Relaxed structures from a DFT study of HCOOH adsorbed on Mo(110) precovered with 7.1 F per nm²

They can include metastable forms and reference structures, such as a clean host or a free molecule. Learned potentials proposed many of the starting structures, and made any amorphous part.

A slab (CF8H2Mo64O2), relaxed in rev-vdW-DF2 with the first 32 atoms held:
77
Lattice="10.9074 0 0 -3.6358 10.2836 0 0 0 22.5" pbc="T T F"
Mo 0 0 6
Mo 2.727 0 6
Mo 5.454 0 6
Mo 8.181 0 6
Mo -0.909 2.571 6
Mo 1.818 2.571 6
Mo 4.545 2.571 6
Mo 7.272 2.571 6
Mo -1.818 5.142 6
Mo 0.909 5.142 6
Mo 3.636 5.142 6
Mo 6.363 5.142 6
Mo -2.727 7.713 6
Mo 0 7.713 6
Mo 2.727 7.713 6
Mo 5.454 7.713 6
Mo 0.909 1.285 8.226
Mo 3.636 1.285 8.226
Mo 6.363 1.285 8.226
Mo 9.089 1.285 8.226
Mo 0 3.856 8.226
Mo 2.727 3.856 8.226
Mo 5.454 3.856 8.226
Mo 8.181 3.856 8.226
Mo -0.909 6.427 8.226
Mo 1.818 6.427 8.226
Mo 4.545 6.427 8.226
Mo 7.272 6.427 8.226
Mo -1.818 8.998 8.226
Mo 0.909 8.998 8.226
Mo 3.636 8.998 8.226
Mo 6.363 8.998 8.226
Mo -0.888 2.544 10.441
Mo 4.561 2.585 10.397
Mo -1.799 5.116 10.449
Mo 2.73 7.709 10.426
Mo 8.187 7.686 10.416
Mo -3.61 10.257 10.449
Mo 5.447 0 10.465
Mo 1.831 2.558 10.501
Mo 7.271 2.558 10.48
Mo 0.913 5.142 10.522
Mo 3.635 5.131 10.48
Mo 6.365 5.135 10.477
Mo -0.014 7.713 10.504
Mo 5.444 7.706 10.46
Mo -0.915 10.274 10.487
Mo 4.545 10.276 10.475
Mo 9.243 1.192 12.617
Mo 6.378 1.358 12.618
Mo 8.348 3.734 12.625
Mo 5.454 3.84 12.643
Mo 7.372 6.321 12.56
Mo 1.852 6.491 12.647
Mo 4.539 6.519 12.638
Mo 1.087 8.927 12.643
Mo 6.485 8.893 12.593
Mo 0.871 1.314 12.695
Mo 3.708 1.299 12.668
Mo 2.934 3.723 12.665
Mo -0.088 3.865 12.703
Mo -0.954 6.471 12.68
Mo -1.931 8.953 12.738
Mo 3.638 9.03 12.655
F 5.852 5.588 14.043
O 2.205 0.263 14.068
F 7.665 0.469 14.079
F 6.752 3.048 14.129
F 0.334 5.535 14.095
F 2.993 5.478 14.13
F 4.935 8.224 14.146
F 1.177 2.977 14.164
F -1.406 7.706 14.427
C 3.526 0.429 14.626
O 0.51 9.428 14.743
H -0.134 8.753 15.092
H 3.461 0.932 15.6

A slab (CF8H2Mo64O2), relaxed in rev-vdW-DF2 with the first 32 atoms held:
77
Lattice="10.9074 0 0 -3.6358 10.2836 0 0 0 22.5" pbc="T T F"
Mo 0 0 6
Mo 2.727 0 6
Mo 5.454 0 6
Mo 8.181 0 6
Mo -0.909 2.571 6
Mo 1.818 2.571 6
Mo 4.545 2.571 6
Mo 7.272 2.571 6
Mo -1.818 5.142 6
Mo 0.909 5.142 6
Mo 3.636 5.142 6
Mo 6.363 5.142 6
Mo -2.727 7.713 6
Mo 0 7.713 6
Mo 2.727 7.713 6
Mo 5.454 7.713 6
Mo 0.909 1.285 8.226
Mo 3.636 1.285 8.226
Mo 6.363 1.285 8.226
Mo 9.089 1.285 8.226
Mo 0 3.856 8.226
Mo 2.727 3.856 8.226
Mo 5.454 3.856 8.226
Mo 8.181 3.856 8.226
Mo -0.909 6.427 8.226
Mo 1.818 6.427 8.226
Mo 4.545 6.427 8.226
Mo 7.272 6.427 8.226
Mo -1.818 8.998 8.226
Mo 0.909 8.998 8.226
Mo 3.636 8.998 8.226
Mo 6.363 8.998 8.226
Mo 4.567 2.596 10.446
Mo 0.908 5.143 10.444
Mo 8.167 7.701 10.438
Mo 8.166 0.003 10.496
Mo 10.897 0.009 10.476
Mo -0.873 2.547 10.475
Mo 1.825 2.577 10.459
Mo 7.264 2.576 10.462
Mo 3.645 5.149 10.451
Mo 6.358 5.149 10.461
Mo 9.074 5.148 10.456
Mo -0.024 7.715 10.469
Mo 2.706 7.735 10.498
Mo 5.426 7.724 10.474
Mo -0.917 10.266 10.453
Mo 1.828 10.279 10.49
Mo 3.624 1.331 12.48
Mo 2.748 3.849 12.601
Mo 8.286 3.783 12.575
Mo -0.042 3.958 12.604
Mo -0.814 6.325 12.636
Mo 4.57 6.335 12.588
Mo 1.73 6.515 12.609
Mo 6.37 8.874 12.597
Mo -1.855 9.068 12.627
Mo 6.476 1.288 12.708
Mo 9.028 1.426 12.665
Mo 5.296 3.856 12.706
Mo 7.195 6.551 12.685
Mo 0.847 9.014 12.738
Mo 3.599 9.075 12.731
Mo 0.925 1.11 12.795
F 7.041 4.707 14.005
F 1.272 3.177 14.076
F 3.288 7.114 14.091
F -2.149 6.736 14.182
F 5.107 9.223 14.236
F 2.268 9.836 14.244
F 10.335 1.177 14.29
F 5.746 2.459 14.289
O -0.676 9.199 14.34
C 2.308 0.142 14.554
O 3.308 1.189 14.67
H 4.065 0.903 15.231
H 1.704 0.106 15.475

A slab (CF8H2Mo64O2), relaxed in rev-vdW-DF2 with the first 32 atoms held:
77
Lattice="10.9074 0 0 -3.6358 10.2836 0 0 0 22.5" pbc="T T F"
Mo 0 0 6
Mo 2.727 0 6
Mo 5.454 0 6
Mo 8.181 0 6
Mo -0.909 2.571 6
Mo 1.818 2.571 6
Mo 4.545 2.571 6
Mo 7.272 2.571 6
Mo -1.818 5.142 6
Mo 0.909 5.142 6
Mo 3.636 5.142 6
Mo 6.363 5.142 6
Mo -2.727 7.713 6
Mo 0 7.713 6
Mo 2.727 7.713 6
Mo 5.454 7.713 6
Mo 0.909 1.285 8.226
Mo 3.636 1.285 8.226
Mo 6.363 1.285 8.226
Mo 9.089 1.285 8.226
Mo 0 3.856 8.226
Mo 2.727 3.856 8.226
Mo 5.454 3.856 8.226
Mo 8.181 3.856 8.226
Mo -0.909 6.427 8.226
Mo 1.818 6.427 8.226
Mo 4.545 6.427 8.226
Mo 7.272 6.427 8.226
Mo -1.818 8.998 8.226
Mo 0.909 8.998 8.226
Mo 3.636 8.998 8.226
Mo 6.363 8.998 8.226
Mo 4.571 2.593 10.436
Mo 3.638 5.15 10.449
Mo 0.005 7.725 10.433
Mo 5.455 7.706 10.444
Mo 8.167 7.673 10.386
Mo 2.742 0.009 10.503
Mo 5.433 0.027 10.49
Mo -0.885 2.545 10.499
Mo 1.85 2.554 10.465
Mo 7.28 2.569 10.479
Mo -1.786 5.125 10.501
Mo 0.916 5.133 10.498
Mo 6.387 5.13 10.45
Mo 2.732 7.717 10.454
Mo -3.624 10.266 10.492
Mo 4.556 10.271 10.458
Mo 2.872 3.837 12.639
Mo 5.499 3.936 12.579
Mo -0.92 6.427 12.638
Mo 1.701 6.503 12.643
Mo 7.21 6.5 12.561
Mo -1.782 8.875 12.569
Mo 3.551 9.039 12.6
Mo 6.508 8.956 12.641
Mo 6.458 1.128 12.677
Mo 1.016 1.262 12.715
Mo 8.997 1.301 12.653
Mo 0.152 3.668 12.652
Mo 8.179 3.777 12.708
Mo 4.671 6.343 12.662
Mo 1.004 8.878 12.71
Mo 3.62 1.509 12.761
F 10.174 0.323 14.13
F 0.277 5.442 14.097
F 2.987 5.622 14.084
F 8.469 5.659 14.051
F 4.667 8.088 14.102
F 9.541 3.029 14.169
O 2.353 0.729 14.297
F 5.135 1.373 14.32
F 6.702 3.596 14.252
C -1.114 9.625 14.527
O 0.312 9.353 14.734
H 0.761 10.151 15.112
H -1.651 9.338 15.446

A slab (CF8H2Mo64O2), relaxed in rev-vdW-DF2 with the first 32 atoms held:
77
Lattice="10.9074 0 0 -3.6358 10.2836 0 0 0 22.5" pbc="T T F"
Mo 0 0 6
Mo 2.727 0 6
Mo 5.454 0 6
Mo 8.181 0 6
Mo -0.909 2.571 6
Mo 1.818 2.571 6
Mo 4.545 2.571 6
Mo 7.272 2.571 6
Mo -1.818 5.142 6
Mo 0.909 5.142 6
Mo 3.636 5.142 6
Mo 6.363 5.142 6
Mo -2.727 7.713 6
Mo 0 7.713 6
Mo 2.727 7.713 6
Mo 5.454 7.713 6
Mo 0.909 1.285 8.226
Mo 3.636 1.285 8.226
Mo 6.363 1.285 8.226
Mo 9.089 1.285 8.226
Mo 0 3.856 8.226
Mo 2.727 3.856 8.226
Mo 5.454 3.856 8.226
Mo 8.181 3.856 8.226
Mo -0.909 6.427 8.226
Mo 1.818 6.427 8.226
Mo 4.545 6.427 8.226
Mo 7.272 6.427 8.226
Mo -1.818 8.998 8.226
Mo 0.909 8.998 8.226
Mo 3.636 8.998 8.226
Mo 6.363 8.998 8.226
Mo -0.902 2.566 10.44
Mo 1.813 2.572 10.447
Mo 4.543 2.556 10.425
Mo 7.272 2.558 10.419
Mo 0.016 7.721 10.403
Mo 5.482 7.701 10.444
Mo 0.019 -0.001 10.511
Mo 2.739 0.002 10.482
Mo -1.818 5.145 10.467
Mo 0.905 5.133 10.451
Mo 3.651 5.137 10.481
Mo 6.352 5.127 10.459
Mo -2.703 7.7 10.524
Mo 2.766 7.705 10.505
Mo 1.835 10.278 10.504
Mo 4.568 10.275 10.494
Mo 9.065 1.324 12.641
Mo 3.588 1.363 12.647
Mo -0.008 3.834 12.625
Mo 2.775 3.79 12.582
Mo 5.523 3.758 12.636
Mo 8.218 3.772 12.569
Mo 7.232 6.416 12.634
Mo 1.716 6.46 12.631
Mo -1.602 8.945 12.627
Mo 0.928 8.974 12.643
Mo 0.839 1.363 12.673
Mo 6.29 1.355 12.655
Mo 4.638 6.328 12.699
Mo -0.707 6.415 12.713
Mo 3.877 8.844 12.678
Mo 6.386 8.935 12.668
F 2.098 0.42 14.118
F 4.846 0.401 14.085
F 7.565 0.407 14.078
F 10.296 0.397 14.116
F 2.878 5.488 14.071
F 2.281 8.203 14.111
O 8.095 5.055 14.236
F 7.716 8.117 14.162
F 5.344 5.021 14.293
C -1.433 5.087 14.437
O -1.063 6.435 14.869
H -1.101 4.377 15.212
H -1.879 6.908 15.162

A slab (F8Mo64), relaxed in rev-vdW-DF2 with the first 32 atoms held:
72
Lattice="10.9074 0 0 -3.6358 10.2836 0 0 0 22.5" pbc="T T F"
Mo 0 0 6
Mo 2.727 0 6
Mo 5.454 0 6
Mo 8.181 0 6
Mo -0.909 2.571 6
Mo 1.818 2.571 6
Mo 4.545 2.571 6
Mo 7.272 2.571 6
Mo -1.818 5.142 6
Mo 0.909 5.142 6
Mo 3.636 5.142 6
Mo 6.363 5.142 6
Mo -2.727 7.713 6
Mo 0 7.713 6
Mo 2.727 7.713 6
Mo 5.454 7.713 6
Mo 0.909 1.285 8.226
Mo 3.636 1.285 8.226
Mo 6.363 1.285 8.226
Mo 9.089 1.285 8.226
Mo 0 3.856 8.226
Mo 2.727 3.856 8.226
Mo 5.454 3.856 8.226
Mo 8.181 3.856 8.226
Mo -0.909 6.427 8.226
Mo 1.818 6.427 8.226
Mo 4.545 6.427 8.226
Mo 7.272 6.427 8.226
Mo -1.818 8.998 8.226
Mo 0.909 8.998 8.226
Mo 3.636 8.998 8.226
Mo 6.363 8.998 8.226
Mo 2.72 0.001 10.442
Mo 0.901 5.132 10.447
Mo 3.637 5.147 10.44
Mo 5.47 0.004 10.488
Mo 8.175 0.008 10.503
Mo -0.9 2.561 10.476
Mo 1.805 2.578 10.47
Mo 4.551 2.58 10.471
Mo 7.261 2.584 10.47
Mo 6.371 5.136 10.468
Mo 9.086 5.146 10.463
Mo -2.719 7.71 10.467
Mo -0.012 7.724 10.453
Mo 2.719 7.724 10.473
Mo 5.433 7.729 10.467
Mo -3.634 10.276 10.484
Mo 3.494 1.297 12.563
Mo 2.73 3.801 12.637
Mo 4.598 6.317 12.6
Mo -0.721 6.455 12.644
Mo 1.799 6.516 12.568
Mo 6.405 8.849 12.627
Mo 0.901 9.127 12.567
Mo 0.95 1.112 12.675
Mo 6.489 1.304 12.716
Mo 9.019 1.455 12.668
Mo 5.249 3.837 12.656
Mo 8.34 3.855 12.652
Mo -0.047 4.032 12.663
Mo 7.106 6.42 12.651
Mo -1.905 9.001 12.681
Mo 3.65 9.075 12.717
F 3.297 7.126 14.071
F -0.438 1.337 14.223
F 1.319 3.778 14.241
F 7.693 5.12 14.213
F -1.385 7.66 14.245
F 5.144 9.251 14.243
F 2.284 9.86 14.18
F 5.84 2.599 14.258
